Relaxed point defects in AgMgCl3 (R-3)

Each is one defect in a periodic cell, named by the atoms that it adds and removes. Nearby atoms may have rearranged, and its site needn't be the most stable one. Unless it was free, the lattice is the bulk crystal's, which may come from another functional.

Ag in place of one Mg atom (Ag11Cl30Mg9, charge -1), loosely relaxed in r2SCAN:
50
Lattice="0 -7.5307 -6.06 9.7827 -5.648 0 -3.2609 -9.4134 6.06" pbc="T T T"
Mg 3.264 -9.396 -5.983
Cl 1.131 -9.469 -4.737
Cl 7.395 -13.115 -4.631
Cl 4.494 -11.09 -4.599
Ag 3.261 -13.204 -3.628
Ag -0.018 -7.529 -3.278
Ag -0.001 -11.299 -2.484
Ag 6.541 -11.314 -2.385
Ag 3.231 -5.662 -2.448
Cl 5.629 -17.056 -1.468
Cl 5.26 -13.396 -1.483
Cl 8.948 -11.161 -1.514
Cl -1.286 -9.322 -1.524
Cl 5.388 -9.161 -1.46
Cl 2.16 -7.78 -1.489
Cl 8.551 -7.63 -1.472
Cl 2.056 -14.793 -1.441
Cl -1.277 -13.408 -1.433
Cl 2.424 -11.332 -1.405
Cl 5.664 -5.656 -1.434
Cl 2.113 -3.515 -1.448
Mg -0.013 -15.068 -0.069
Mg 6.49 -15.115 -0.128
Mg 3.3 -9.427 -0.07
Mg 0.012 -3.692 -0.094
Mg 6.536 -7.472 0.046
Mg 6.503 -18.897 0.065
Mg 3.259 -13.18 0.061
Ag 0.005 -7.521 0.219
Cl 4.421 -14.968 1.325
Cl 7.731 -9.194 1.332
Cl 4.432 -19.055 1.434
Cl 0.876 -16.888 1.406
Cl -2.035 -14.947 1.407
Cl 1.164 -13.413 1.436
Cl -2.435 -11.318 1.373
Cl 4.222 -11.301 1.374
Cl 4.472 -7.734 1.396
Cl 7.471 -13.52 1.51
Cl 1.444 -9.357 1.577
Cl 0.856 -5.334 1.572
Ag -0.036 -11.298 2.417
Ag 3.259 -16.969 2.513
Ag 6.61 -11.263 2.461
Ag 6.564 -15.024 3.56
Ag 3.236 -9.411 3.604
Cl 5.307 -12.976 4.641
Cl -0.781 -9.456 4.594
Cl 2.031 -11.499 4.671
Mg 3.253 -13.176 6.027

Mg in place of one Cl atom (Ag10Cl29Mg11, charge +1), relaxed in r2SCAN:
50
Lattice="0 -7.5307 -6.06 9.7827 -5.648 0 -3.2609 -9.4134 6.06" pbc="T T T"
Cl 1.344 -9.729 -4.762
Cl 7.508 -13.094 -4.706
Cl 4.626 -11.099 -4.713
Ag 3.21 -13.042 -3.576
Ag 0.136 -7.751 -3.616
Ag 6.428 -11.229 -2.561
Cl -1.204 -13.407 -1.6
Cl 2.516 -11.288 -1.583
Cl 8.908 -11.207 -1.567
Cl 8.908 -7.842 -1.641
Cl 5.681 -16.915 -1.539
Cl 2.174 -14.806 -1.503
Cl 5.338 -13.321 -1.474
Cl -1.178 -9.2 -1.51
Cl 5.415 -9.082 -1.457
Cl 2.005 -7.626 -1.509
Cl 5.719 -5.678 -1.468
Ag 2.278 -4.931 -0.957
Ag 0.078 -11.319 -0.579
Mg 6.53 -18.803 -0.267
Mg 0.078 -15.078 -0.192
Mg 6.493 -15.047 -0.156
Mg 3.269 -9.367 -0.182
Mg 0.133 -18.748 0.023
Mg 3.332 -13.14 0.004
Mg 0.04 -7.681 0.03
Mg 6.364 -7.399 0.12
Mg -0.104 -3.739 0.172
Cl 1.133 -13.253 1.197
Cl -2.154 -14.893 1.28
Cl -2.271 -11.419 1.333
Cl 4.161 -11.197 1.334
Cl 1.221 -9.414 1.272
Cl 0.808 -5.705 1.329
Cl 4.603 -18.954 1.405
Cl 0.83 -16.835 1.37
Cl 4.556 -14.867 1.383
Cl 7.734 -13.475 1.37
Cl 7.674 -9.049 1.401
Cl 4.292 -7.646 1.367
Ag 6.61 -11.288 2.153
Ag 3.181 -16.852 2.441
Mg -2.775 -13.252 3.05
Ag 3.222 -9.393 3.41
Ag -0.049 -12.599 3.467
Ag 6.647 -14.93 3.608
Cl 5.32 -12.899 4.452
Cl -0.738 -9.484 4.53
Cl 2.142 -11.449 4.604
Mg 3.353 -13.207 5.904

Mg in place of one Ag atom (Ag9Cl30Mg11, charge +1), loosely relaxed in r2SCAN:
50
Lattice="0 -7.5307 -6.06 9.7827 -5.648 0 -3.2609 -9.4134 6.06" pbc="T T T"
Mg 3.269 -9.4 -5.973
Cl 7.636 -13.15 -4.59
Cl 4.527 -11.129 -4.641
Cl 1.049 -9.424 -4.596
Ag 3.266 -13.193 -3.576
Mg 0.008 -7.533 -3.341
Ag 6.429 -11.266 -2.472
Ag 3.373 -5.559 -2.457
Ag -0.034 -11.41 -2.433
Cl 8.951 -11.414 -1.578
Cl -1.094 -9.122 -1.596
Cl 1.94 -7.649 -1.586
Cl 5.72 -16.99 -1.457
Cl 2.399 -11.339 -1.461
Cl 5.32 -9.14 -1.46
Cl 8.532 -7.754 -1.46
Cl 2.08 -14.835 -1.433
Cl -1.263 -13.435 -1.368
Cl 5.276 -13.372 -1.441
Cl 2.077 -3.537 -1.351
Cl 5.737 -5.687 -1.343
Mg -0.001 -15.123 -0.077
Mg 6.498 -15.07 -0.099
Mg 3.27 -9.429 -0.109
Mg -0.017 -3.725 -0.08
Mg 6.508 -18.848 0.087
Mg 3.238 -13.188 0.078
Mg 6.554 -7.55 0.095
Mg 0.003 -7.5 0.116
Cl 1.256 -9.199 1.345
Cl 4.435 -19.049 1.424
Cl 0.853 -16.913 1.431
Cl 4.507 -14.875 1.423
Cl 1.108 -13.435 1.437
Cl 7.694 -13.417 1.356
Cl -2.377 -11.259 1.387
Cl 4.071 -11.252 1.412
Cl 7.751 -9.298 1.388
Cl 4.429 -7.744 1.388
Cl 0.839 -5.548 1.392
Cl -2.151 -15.107 1.47
Ag 3.271 -16.933 2.451
Ag 0.03 -11.26 2.476
Ag 6.475 -11.346 2.471
Ag 6.511 -15.078 3.589
Ag 3.285 -9.403 3.601
Cl 5.354 -12.939 4.6
Cl 2.012 -11.478 4.623
Cl -0.838 -9.482 4.595
Mg 3.293 -13.145 5.978
